Relaxed structures from a DFT study of C on Si's site near the interface of SiO2 on the polar faces of 4H-SiC

They can include metastable forms and reference structures, such as a clean host or a free molecule. Learned potentials proposed many of the starting structures, and made any amorphous part.

A periodic cell (C92H8O63Si119), relaxed in r2SCAN:
282
Lattice="11.0972 0 0 -0.4268 11.089 0 -0.8096 0.6209 25.9901" pbc="T T T"
O 8.357 6.56 0.376
C 4.144 4.662 0.515
C 9.535 5.789 0.506
C 4.967 1.658 0.638
C 3.192 7.631 0.645
C 7.987 1.027 0.74
C 2.333 10.554 0.749
C 10.854 0.045 0.761
C 1.943 2.35 0.756
C 10.107 2.941 0.805
C 7.122 3.915 0.764
C 1.101 5.236 0.754
C 6.226 7.016 0.782
C 0.2 8.263 0.789
C 8.175 8.916 0.767
C 5.292 9.853 0.791
Si 3.674 2.911 1.234
Si 2.831 5.847 1.185
Si 6.636 2.193 1.337
Si 8.87 4.229 1.343
Si 5.835 5.185 1.289
C 7.683 7.468 1.286
Si 1.908 8.818 1.34
Si 7.019 10.326 1.282
Si 1.473 0.634 1.374
Si 0.677 3.531 1.4
Si -0.112 6.532 1.379
Si 4.864 8.14 1.359
Si 9.956 9.428 1.371
Si 4.039 11.072 1.358
Si 9.669 1.299 1.503
C 7.873 7.324 2.959
C 2.781 5.842 3.129
C 6.617 2.157 3.222
C 3.646 2.901 3.159
C 8.781 4.345 3.215
C 5.752 5.115 3.175
C -0.199 6.554 3.235
C 4.876 8.09 3.226
C 1.916 8.805 3.224
C 10.012 9.514 3.241
C 7.039 10.322 3.188
C 4.044 11.047 3.236
C 1.484 0.659 3.253
C 9.622 1.369 3.332
C 0.654 3.59 3.268
Si 7.473 5.605 3.747
Si 5.336 3.392 3.828
Si 2.369 4.123 3.821
Si 4.473 6.347 3.815
Si 1.514 7.069 3.832
Si 9.579 7.785 3.783
Si 6.61 8.567 3.771
Si 6.181 0.437 3.854
Si 3.198 1.183 3.851
Si 0.229 1.882 3.92
Si 8.323 2.629 3.869
Si 10.476 4.833 3.866
Si 3.613 9.319 3.866
Si 0.628 10.019 3.868
Si 8.736 10.74 3.891
C 6.183 0.418 5.744
C 5.333 3.382 5.729
C 2.363 4.124 5.729
C 10.465 4.845 5.744
C 7.47 5.609 5.672
C 4.471 6.343 5.714
C 1.505 7.072 5.729
C 9.584 7.793 5.699
C 6.616 8.553 5.687
C 3.197 1.174 5.754
C 0.217 1.891 5.79
C 8.315 2.632 5.751
C 3.619 9.308 5.756
C 0.633 10.025 5.762
C 8.737 10.751 5.767
Si 8.745 4.367 6.338
Si 5.756 5.116 6.328
Si -0.209 6.576 6.338
Si 7.882 7.323 6.328
Si 4.905 8.067 6.347
Si 1.495 0.664 6.397
Si 9.593 1.393 6.375
Si 6.603 2.139 6.365
Si 3.632 2.894 6.379
Si 0.658 3.625 6.37
Si 2.778 5.844 6.37
Si 1.919 8.796 6.38
Si 10.018 9.519 6.368
Si 7.029 10.27 6.372
Si 4.05 11.029 6.386
C 9.588 1.39 8.247
C 6.595 2.128 8.249
C 0.657 3.629 8.248
C 8.742 4.361 8.223
C 5.747 5.114 8.22
C -0.203 6.585 8.222
C 7.876 7.331 8.211
C 4.904 8.066 8.248
C 1.492 0.669 8.286
C 3.629 2.886 8.278
C 2.774 5.844 8.268
C 1.919 8.797 8.27
C 10.022 9.528 8.26
C 7.025 10.275 8.269
C 4.047 11.023 8.282
Si 10.05 3.108 8.837
Si 7.008 3.86 8.824
Si 9.174 6.115 8.81
Si 7.885 0.915 8.904
Si 4.897 1.653 8.934
Si 1.923 2.402 8.918
Si 4.051 4.611 8.904
Si 1.064 5.349 8.896
Si 6.18 6.832 8.873
Si 3.204 7.568 8.906
Si 0.209 8.3 8.889
Si 8.308 9.043 8.888
Si 5.321 9.784 8.914
Si 2.344 10.523 8.912
Si -0.653 11.262 8.896
C 10.059 3.096 10.702
C 6.995 3.85 10.678
C 9.172 6.12 10.663
C 7.887 0.921 10.818
C 1.917 2.41 10.826
C 4.05 4.61 10.816
C 1.061 5.345 10.81
C 6.177 6.831 10.775
C 3.204 7.569 10.815
C 0.203 8.296 10.783
C 8.304 9.046 10.788
C 5.319 9.784 10.822
C 2.337 10.524 10.801
C -0.658 11.273 10.791
C 4.89 1.651 10.865
Si 8.742 4.356 11.099
Si 1.481 0.675 11.41
Si 9.596 1.425 11.447
Si 6.616 2.165 11.447
Si 5.782 5.094 11.386
Si -0.249 6.562 11.392
Si 7.891 7.3 11.383
Si 1.906 8.799 11.417
Si 10.022 9.542 11.393
Si 7.029 10.28 11.441
Si 3.611 2.902 11.499
Si 0.612 3.623 11.452
Si 2.774 5.844 11.45
Si 4.912 8.06 11.461
Si 4.031 10.998 11.481
C 8.746 4.34 12.825
C 1.482 0.677 13.27
C 5.822 5.081 13.27
C -0.278 6.534 13.296
C 7.908 7.272 13.283
C 1.885 8.796 13.295
C 10.022 9.559 13.265
C 7.025 10.282 13.335
C 9.591 1.452 13.43
C 6.627 2.178 13.382
C 0.572 3.625 13.411
C 2.79 5.857 13.36
C 4.926 8.054 13.409
C 4.025 10.981 13.407
C 3.589 2.919 13.468
Si 7.643 5.439 13.8
Si 9.603 7.815 13.849
Si 8.363 2.88 13.882
Si 10.203 4.794 13.853
Si 4.561 6.298 13.927
Si 1.427 7.072 13.898
Si 0.623 10.044 13.89
Si 8.736 10.777 13.934
Si 6.172 0.433 13.974
Si 3.166 1.145 13.975
Si 0.231 1.873 13.999
Si 5.355 3.413 13.966
Si 2.252 4.195 14.048
Si 6.669 8.527 13.969
Si 3.562 9.215 14.039
C 8.727 4.408 15.151
H 1.266 7.143 15.345
O 9.546 7.946 15.481
O 0.671 10.207 15.539
O 6.044 0.467 15.592
O 2.953 1.021 15.609
O 5.518 3.623 15.6
O 4.794 6.16 15.559
O 6.997 8.564 15.604
O 8.743 10.52 15.569
O 0.427 1.655 15.663
O 1.994 4.479 15.667
O 3.328 8.943 15.659
Si 8.497 9.008 16.138
Si 1.525 0.538 16.239
H 8.706 4.449 16.237
Si 5.188 4.91 16.529
H 10.374 1.753 17.103
Si 2.4 5.129 17.107
O 2.451 6.745 17.1
Si 3.073 8.247 17.121
Si 6.195 0.771 17.16
O 7.416 1.814 17.339
O 3.88 4.558 17.415
O 6.276 5.283 17.66
O 8.773 8.952 17.706
O 4.854 1.463 17.781
O 4.53 8.195 17.807
O 1.198 11.486 17.846
O 6.07 10.42 17.86
O 9.985 1.52 17.958
O 2.069 9.094 18.073
O 1.497 4.592 18.339
Si 8.584 2.153 18.406
O 8.725 3.771 18.566
Si 5.582 9.081 18.64
O 8.962 6.478 18.725
Si 8.395 7.986 18.944
O 6.782 8.07 19.028
Si 1.47 10.31 18.965
Si 4.544 2.235 19.182
Si 5.883 5.048 19.258
O 2.993 2.661 19.36
O 5.503 3.49 19.426
Si 8.702 5.081 19.524
Si 1.853 3.751 19.695
H 4.821 5.937 19.721
O 0.088 9.982 19.733
O 8.136 1.428 19.785
O 4.885 9.575 19.998
O 0.503 3.015 20.214
O 7.218 5.255 20.151
O 2.523 10.665 20.166
O 4.96 1.181 20.328
O 9.033 8.588 20.287
O 9.781 4.873 20.706
Si 4.067 10.772 20.688
O 2.325 4.753 20.915
Si 10.074 9.672 20.87
Si 8.647 1.15 21.288
Si -0.539 3.588 21.333
O 9.246 10.985 21.329
O 9.482 2.469 21.737
O 0.778 6.638 21.953
O 7.341 0.902 22.229
O -0.348 9.005 22.185
O 4.51 10.661 22.246
Si 1.558 5.25 22.27
O 0.388 4.135 22.569
Si 0.036 7.655 22.968
Si 5.615 11.51 23.092
O 2.533 5.548 23.534
O 9.78 6.994 23.646
O 5.231 1.585 23.834
O 1.123 7.946 24.136
O 4.106 3.723 24.211
O 8.794 4.519 24.24
O 6.702 8.241 24.212
O 9.773 2.016 24.307
O 3.955 8.175 24.308
O 2.41 10.12 24.333
O 6.145 10.648 24.344
O 0.005 11.223 24.332
O 2.633 1.588 24.368
O 5.116 6.013 24.376
O 8.689 10.354 24.399
Si 3.701 5.203 24.619
Si 4.084 2.226 24.745
Si 9.545 5.884 24.821
Si 2.461 8.571 24.793
Si 5.367 7.546 24.862
Si 7.288 9.64 24.866
Si 1.511 11.319 24.897
Si 9.637 11.609 24.894
Si 8.826 3.098 25.072
O 7.467 2.127 25.336
O -0.003 5.574 25.324
H 1.032 3.001 25.654
H 6.316 4.52 25.66
H -0.627 8.865 25.684
H 4.455 10.465 25.69

A periodic cell (C92H8O63Si119, charge +1, net moment 1 μB), relaxed in r2SCAN:
282
Lattice="11.0972 0 0 -0.4268 11.089 0 -0.8096 0.6209 25.9901" pbc="T T T"
C 4.033 4.623 0.483
C 4.925 1.637 0.641
C 5.981 6.817 0.597
C 3.151 7.628 0.604
C 7.963 1.003 0.725
C 1.864 2.388 0.749
C 0.911 5.315 0.728
C 2.311 10.568 0.746
C 10.821 0.119 0.767
C 9.981 3.095 0.792
C 7.03 3.89 0.759
C 0.192 8.303 0.805
C 8.268 8.782 0.789
C 5.299 9.811 0.77
C 9.035 6.26 0.917
Si 3.614 2.893 1.23
Si 2.739 5.859 1.158
Si 6.595 2.156 1.338
Si 5.725 5.115 1.278
Si 4.858 8.094 1.318
Si 1.908 8.834 1.342
Si 7.035 10.26 1.279
Si 1.451 0.665 1.377
Si 0.587 3.582 1.385
Si 8.701 4.36 1.416
Si 10.004 9.5 1.397
Si 4.033 11.048 1.353
Si 9.616 1.382 1.5
Si -0.201 6.634 1.482
C 8.243 7.412 1.501
C 7.95 7.335 3.014
C 2.76 5.847 3.11
C 6.605 2.156 3.221
C 3.629 2.905 3.152
C 5.744 5.121 3.169
C 4.897 8.073 3.192
C 1.923 8.811 3.226
C 7.051 10.32 3.175
C 4.045 11.04 3.228
C 1.478 0.677 3.253
C 9.61 1.397 3.327
C 0.627 3.615 3.256
C 8.75 4.358 3.261
C -0.201 6.581 3.302
C 10.024 9.533 3.259
Si 5.322 3.392 3.833
Si 2.353 4.13 3.819
Si 7.464 5.609 3.793
Si 4.463 6.345 3.808
Si 6.624 8.576 3.766
Si 6.178 0.435 3.852
Si 3.197 1.186 3.854
Si 0.221 1.902 3.922
Si 8.304 2.634 3.891
Si 10.462 4.844 3.898
Si 1.528 7.081 3.859
Si 9.629 7.826 3.889
Si 3.628 9.314 3.862
Si 0.646 10.04 3.886
Si 8.741 10.763 3.898
C 6.185 0.42 5.74
C 5.328 3.388 5.729
C 2.356 4.131 5.725
C 7.461 5.623 5.694
C 4.465 6.347 5.707
C 1.51 7.08 5.744
C 6.621 8.557 5.679
C 3.626 9.308 5.749
C 3.199 1.178 5.751
C 0.214 1.903 5.79
C 8.308 2.641 5.762
C 10.458 4.855 5.764
C 9.594 7.814 5.755
C 0.639 10.036 5.771
C 8.74 10.764 5.769
Si 5.747 5.122 6.342
Si 1.497 0.677 6.407
Si 9.591 1.405 6.388
Si 6.598 2.143 6.375
Si 3.628 2.899 6.384
Si 0.655 3.633 6.384
Si 8.738 4.374 6.36
Si 2.779 5.848 6.381
Si -0.2 6.582 6.371
Si 7.878 7.334 6.354
Si 4.906 8.068 6.351
Si 1.927 8.805 6.393
Si 10.025 9.543 6.399
Si 7.031 10.277 6.378
Si 4.052 11.031 6.389
C 8.739 4.368 8.234
C 5.744 5.119 8.225
C -0.2 6.591 8.24
C 7.875 7.339 8.224
C 4.905 8.07 8.247
C 1.492 0.678 8.289
C 9.588 1.398 8.253
C 6.593 2.132 8.253
C 3.627 2.892 8.279
C 0.657 3.636 8.255
C 2.774 5.848 8.273
C 1.922 8.804 8.275
C 10.024 9.541 8.276
C 7.026 10.281 8.27
C 4.048 11.027 8.28
Si 7.004 3.865 8.835
Si 9.174 6.121 8.826
Si 7.885 0.922 8.914
Si 4.895 1.658 8.941
Si 1.923 2.409 8.928
Si 10.049 3.115 8.85
Si 4.05 4.615 8.915
Si 1.067 5.354 8.913
Si 6.178 6.837 8.885
Si 3.205 7.573 8.914
Si 0.212 8.309 8.904
Si 8.308 9.052 8.903
Si 5.322 9.789 8.919
Si 2.345 10.53 8.919
Si -0.652 11.274 8.912
C 10.059 3.102 10.709
C 6.995 3.854 10.685
C 9.172 6.125 10.672
C 7.887 0.926 10.822
C 1.918 2.416 10.83
C 4.05 4.615 10.82
C 1.062 5.349 10.819
C 6.177 6.835 10.781
C 3.205 7.574 10.818
C 0.204 8.302 10.791
C 8.306 9.051 10.795
C 5.32 9.788 10.822
C 2.337 10.53 10.804
C -0.658 11.28 10.799
C 4.89 1.655 10.866
Si 8.741 4.361 11.11
Si 1.482 0.681 11.418
Si 5.782 5.098 11.396
Si -0.248 6.567 11.404
Si 7.891 7.305 11.394
Si 1.908 8.805 11.426
Si 10.024 9.549 11.404
Si 7.029 10.284 11.448
Si 9.596 1.431 11.459
Si 6.615 2.168 11.456
Si 3.611 2.907 11.505
Si 0.613 3.627 11.463
Si 2.776 5.849 11.459
Si 4.912 8.065 11.47
Si 4.032 11.002 11.485
C 8.746 4.343 12.833
C 1.484 0.682 13.274
C 5.823 5.084 13.276
C -0.277 6.538 13.304
C 7.909 7.275 13.289
C 1.887 8.8 13.3
C 10.024 9.563 13.273
C 7.027 10.284 13.337
C 9.591 1.456 13.436
C 6.627 2.179 13.388
C 0.572 3.629 13.415
C 2.791 5.862 13.364
C 4.927 8.056 13.412
C 4.026 10.982 13.406
C 3.591 2.924 13.465
Si 7.644 5.442 13.81
Si 8.363 2.883 13.892
Si 10.203 4.797 13.862
Si 4.561 6.3 13.935
Si 1.429 7.076 13.906
Si 9.604 7.82 13.858
Si 0.626 10.049 13.898
Si 8.736 10.781 13.942
Si 6.172 0.432 13.977
Si 3.17 1.151 13.972
Si 0.232 1.877 14.007
Si 5.355 3.415 13.971
Si 6.669 8.53 13.973
Si 3.564 9.216 14.045
Si 2.253 4.198 14.05
C 8.726 4.411 15.159
H 1.269 7.149 15.352
O 9.545 7.952 15.488
O 0.682 10.216 15.544
O 6.038 0.446 15.593
O 2.964 1.035 15.605
O 5.512 3.62 15.604
O 4.79 6.158 15.565
O 6.994 8.566 15.606
O 8.74 10.524 15.575
O 0.431 1.66 15.669
O 1.992 4.481 15.666
O 3.335 8.933 15.663
Si 8.492 9.011 16.143
Si 1.539 0.55 16.237
H 8.707 4.45 16.246
Si 5.179 4.905 16.534
H 10.372 1.718 17.137
Si 2.392 5.122 17.11
O 2.439 6.739 17.111
Si 3.077 8.236 17.125
Si 6.199 0.737 17.162
O 7.416 1.785 17.333
O 3.872 4.553 17.419
O 6.266 5.271 17.668
O 8.761 8.952 17.711
O 4.861 1.415 17.798
O 4.534 8.17 17.81
O 1.234 11.506 17.84
O 6.083 10.389 17.857
O 9.976 1.489 17.99
O 2.084 9.1 18.072
O 1.488 4.564 18.334
Si 8.57 2.134 18.407
O 8.709 3.754 18.54
Si 5.582 9.059 18.643
O 8.945 6.465 18.703
Si 8.393 7.974 18.94
Si 1.486 10.322 18.95
O 6.782 8.056 19.052
Si 4.541 2.2 19.188
O 2.98 2.599 19.325
Si 5.865 5.028 19.262
O 5.482 3.469 19.426
Si 8.681 5.066 19.492
Si 1.852 3.693 19.666
H 4.808 5.917 19.733
O 0.069 10.025 19.661
O 8.102 1.435 19.799
O 4.88 9.563 19.996
O 7.209 5.23 20.146
O 0.493 2.982 20.203
O 2.516 10.644 20.186
O 9.059 8.57 20.276
O 4.948 1.167 20.361
O 9.77 4.857 20.665
Si 4.066 10.75 20.701
Si 10.084 9.694 20.81
O 2.366 4.66 20.898
Si 8.633 1.142 21.289
Si -0.558 3.577 21.297
O 9.231 10.975 21.313
O 9.477 2.458 21.744
O 0.936 6.669 21.804
O -0.252 9.047 22.092
Si 1.571 5.225 22.195
O 7.351 0.876 22.271
O 4.533 10.615 22.259
O 0.348 4.18 22.523
Si 0.118 7.655 22.786
Si 5.632 11.449 23.123
O 9.841 6.899 23.28
O 2.458 5.472 23.532
O 5.222 1.487 23.901
O 1.084 7.914 24.07
O 4.116 3.673 24.202
O 8.701 4.568 24.192
O 5.032 5.963 24.241
O 3.886 8.175 24.193
O 6.656 8.168 24.233
O 9.725 2.073 24.338
O 2.342 10.117 24.314
O -0.04 11.274 24.336
O 2.602 1.589 24.364
O 8.69 10.343 24.433
O 6.18 10.576 24.379
Si 9.476 5.98 24.543
Si 3.646 5.141 24.576
Si 4.066 2.184 24.748
Si 5.263 7.486 24.735
Si 2.407 8.561 24.735
Si 7.32 9.542 24.872
Si 1.469 11.328 24.888
Si 9.592 11.65 24.894
Si 8.751 3.165 25.058
O 7.422 2.148 25.331
O -0.189 5.729 25.305
O 8.514 6.948 25.505
H 0.979 3.019 25.643
H 6.259 4.504 25.655
H -0.629 8.871 25.702
H 4.463 10.445 25.668

A periodic cell (C92H8O63Si119, charge +1, net moment 1 μB), relaxed in r2SCAN:
282
Lattice="11.0972 0 0 -0.4268 11.089 0 -0.8096 0.6209 25.9901" pbc="T T T"
C 4.077 4.676 0.51
C 4.937 1.639 0.638
C 3.221 7.622 0.647
C 8.319 9.171 0.631
C 10.863 0.139 0.745
C 7.974 1.068 0.717
C 1.892 2.408 0.747
C 0.909 5.336 0.745
C 2.325 10.562 0.743
C 10.004 3.096 0.785
C 7.038 3.887 0.786
C 6.421 6.884 0.796
C 0.193 8.294 0.787
C 5.321 9.815 0.772
C 9.005 6.212 0.934
Si 3.637 2.909 1.233
Si 2.741 5.871 1.181
Si 5.759 5.117 1.322
Si 1.922 8.819 1.341
Si 7.033 10.335 1.269
Si 1.475 0.674 1.368
Si 6.589 2.167 1.352
Si 0.605 3.595 1.386
Si 4.95 8.082 1.351
Si 10.003 9.513 1.364
Si 4.039 11.04 1.351
Si 9.641 1.379 1.488
Si 8.71 4.293 1.454
Si -0.269 6.626 1.466
C 7.803 6.978 1.492
C 7.87 7.254 3.017
C 2.749 5.835 3.125
C 1.472 0.662 3.247
C 6.599 2.135 3.232
C 3.622 2.891 3.157
C 5.727 5.093 3.2
C 4.881 8.058 3.213
C 1.909 8.798 3.224
C 10.001 9.51 3.236
C 7.041 10.298 3.176
C 4.039 11.027 3.229
C 9.608 1.379 3.319
C 0.622 3.602 3.259
C 8.737 4.333 3.29
C -0.218 6.563 3.293
Si 2.344 4.116 3.826
Si 4.444 6.329 3.827
Si 9.577 7.784 3.836
Si 6.598 8.543 3.777
Si 6.171 0.41 3.861
Si 3.187 1.168 3.854
Si 0.217 1.886 3.92
Si 8.3 2.603 3.906
Si 5.306 3.364 3.851
Si 10.456 4.83 3.904
Si 7.428 5.553 3.854
Si 1.504 7.068 3.855
Si 3.61 9.301 3.862
Si 0.624 10.018 3.874
Si 8.732 10.74 3.888
C 6.174 0.402 5.746
C 5.317 3.367 5.742
C 2.346 4.115 5.731
C 7.445 5.593 5.73
C 4.453 6.331 5.721
C 1.494 7.065 5.742
C 9.569 7.793 5.726
C 6.609 8.54 5.687
C 3.613 9.293 5.75
C 3.188 1.162 5.753
C 0.204 1.887 5.789
C 8.299 2.618 5.773
C 10.448 4.838 5.769
C 0.624 10.018 5.763
C 8.729 10.747 5.763
Si 1.485 0.658 6.404
Si 9.585 1.383 6.391
Si 6.588 2.122 6.385
Si 3.614 2.881 6.392
Si 0.645 3.617 6.388
Si 8.733 4.35 6.375
Si 5.728 5.101 6.362
Si 2.762 5.834 6.386
Si -0.219 6.571 6.364
Si 7.868 7.319 6.359
Si 4.894 8.055 6.358
Si 1.911 8.79 6.39
Si 10.01 9.519 6.385
Si 7.023 10.261 6.38
Si 4.04 11.015 6.392
C 8.732 4.351 8.244
C 5.731 5.104 8.238
C -0.213 6.579 8.236
C 7.865 7.325 8.229
C 1.483 0.662 8.288
C 9.581 1.382 8.256
C 6.584 2.118 8.26
C 3.616 2.878 8.284
C 0.647 3.621 8.258
C 2.762 5.836 8.277
C 4.895 8.058 8.252
C 1.911 8.791 8.274
C 10.013 9.524 8.268
C 7.018 10.267 8.271
C 4.038 11.013 8.283
Si 6.995 3.85 8.843
Si 9.165 6.109 8.83
Si 7.877 0.907 8.917
Si 4.885 1.644 8.946
Si 1.912 2.394 8.931
Si 10.042 3.099 8.855
Si 4.036 4.602 8.922
Si 1.054 5.342 8.913
Si 6.168 6.825 8.89
Si 3.194 7.561 8.916
Si 0.201 8.295 8.902
Si 8.3 9.038 8.904
Si 5.314 9.777 8.921
Si 2.336 10.516 8.92
Si -0.66 11.256 8.909
C 10.053 3.091 10.713
C 6.987 3.844 10.69
C 9.164 6.115 10.676
C 7.88 0.915 10.825
C 1.91 2.405 10.832
C 4.041 4.605 10.825
C 1.053 5.34 10.82
C 6.17 6.825 10.785
C 3.198 7.564 10.82
C 0.197 8.291 10.79
C 8.299 9.04 10.797
C 5.313 9.779 10.824
C 2.331 10.52 10.804
C -0.665 11.268 10.798
C 4.883 1.646 10.87
Si 8.734 4.351 11.112
Si 1.475 0.67 11.417
Si 5.774 5.088 11.398
Si -0.255 6.558 11.407
Si 7.884 7.295 11.398
Si 1.9 8.795 11.426
Si 10.017 9.538 11.405
Si 7.023 10.274 11.449
Si 9.589 1.42 11.459
Si 6.609 2.159 11.459
Si 3.603 2.897 11.509
Si 0.606 3.618 11.465
Si 2.767 5.84 11.462
Si 4.905 8.056 11.471
Si 4.026 10.993 11.487
C 8.742 4.337 12.835
C 1.479 0.674 13.272
C 5.818 5.078 13.277
C -0.283 6.532 13.307
C 7.903 7.269 13.294
C 1.881 8.793 13.3
C 10.019 9.555 13.273
C 7.023 10.277 13.337
C 9.587 1.449 13.434
C 6.622 2.174 13.389
C 0.568 3.624 13.416
C 2.785 5.856 13.367
C 4.922 8.052 13.413
C 4.023 10.977 13.407
C 3.585 2.918 13.47
Si 7.639 5.435 13.811
Si 8.358 2.876 13.893
Si 10.198 4.791 13.864
Si 4.556 6.296 13.934
Si 1.423 7.07 13.908
Si 9.598 7.813 13.863
Si 0.62 10.042 13.897
Si 8.732 10.775 13.941
Si 6.171 0.427 13.977
Si 3.166 1.143 13.973
Si 0.228 1.871 14
Si 5.351 3.41 13.973
Si 6.665 8.525 13.979
Si 3.559 9.213 14.043
Si 2.249 4.193 14.056
C 8.722 4.404 15.161
H 1.264 7.145 15.355
O 9.54 7.949 15.494
O 0.672 10.212 15.543
O 6.054 0.446 15.593
O 2.959 1.024 15.604
O 5.516 3.623 15.605
O 4.793 6.161 15.564
O 6.993 8.568 15.612
O 8.739 10.524 15.574
O 0.431 1.661 15.66
O 1.994 4.482 15.672
O 3.331 8.943 15.659
Si 8.492 9.014 16.149
Si 1.531 0.546 16.232
H 8.702 4.446 16.247
Si 5.189 4.912 16.533
H 10.399 1.767 17.092
Si 2.403 5.135 17.111
O 2.454 6.751 17.106
Si 3.085 8.25 17.123
Si 6.214 0.77 17.156
O 7.439 1.812 17.319
O 3.882 4.563 17.421
O 6.279 5.288 17.661
O 8.767 8.973 17.717
O 4.875 1.48 17.756
O 4.547 8.194 17.798
O 1.218 11.511 17.835
O 6.076 10.43 17.88
O 10.011 1.547 17.951
O 2.089 9.109 18.071
O 1.501 4.594 18.343
Si 8.604 2.176 18.381
O 8.734 3.796 18.533
Si 5.584 9.083 18.646
O 8.964 6.499 18.719
Si 1.477 10.33 18.943
Si 8.401 8.004 18.955
O 6.788 8.086 19.057
Si 4.557 2.239 19.159
O 2.998 2.635 19.328
Si 5.888 5.056 19.259
O 5.499 3.501 19.431
Si 8.708 5.096 19.502
Si 1.876 3.732 19.678
H 4.834 5.952 19.726
O 0.072 10.018 19.67
O 8.157 1.473 19.773
O 4.86 9.564 19.997
O 7.23 5.255 20.147
O 0.525 3.018 20.223
O 2.506 10.683 20.166
O 4.977 1.177 20.297
O 9.056 8.597 20.299
O 9.793 4.885 20.68
Si 4.055 10.78 20.665
Si -1.003 9.71 20.833
O 2.395 4.709 20.903
Si 8.665 1.183 21.268
Si -0.523 3.614 21.319
O 9.251 11.007 21.311
O 9.512 2.487 21.749
O 0.937 6.699 21.835
O -0.24 9.071 22.122
O 7.344 0.946 22.201
Si 1.615 5.272 22.212
O 4.492 10.692 22.228
O 0.399 4.216 22.542
Si 0.145 7.688 22.834
Si 5.609 11.549 23.041
O 9.853 6.963 23.35
O 2.547 5.566 23.519
O 5.239 1.613 23.821
O 8.761 4.532 24.12
O 1.17 7.935 24.084
O 4.099 3.732 24.236
O 6.75 8.278 24.24
O 9.79 2.106 24.334
O 2.425 10.114 24.341
O 8.714 10.451 24.29
O 6.141 10.669 24.281
O 0.016 11.269 24.321
O 2.639 1.588 24.357
O 5.133 6.002 24.361
O 4.031 8.194 24.415
Si 9.453 5.963 24.548
Si 3.699 5.218 24.607
Si 4.084 2.225 24.736
Si 2.49 8.562 24.791
Si 7.331 9.723 24.782
Si 5.455 7.513 24.866
Si 1.521 11.32 24.886
Si 9.651 11.68 24.863
Si 8.787 3.173 25.039
O 7.448 2.17 25.323
O -0.208 5.76 25.317
O 8.305 6.706 25.5
H 1.003 3.035 25.641
H 6.271 4.494 25.684
H -0.634 8.859 25.682
H 4.485 10.438 25.67
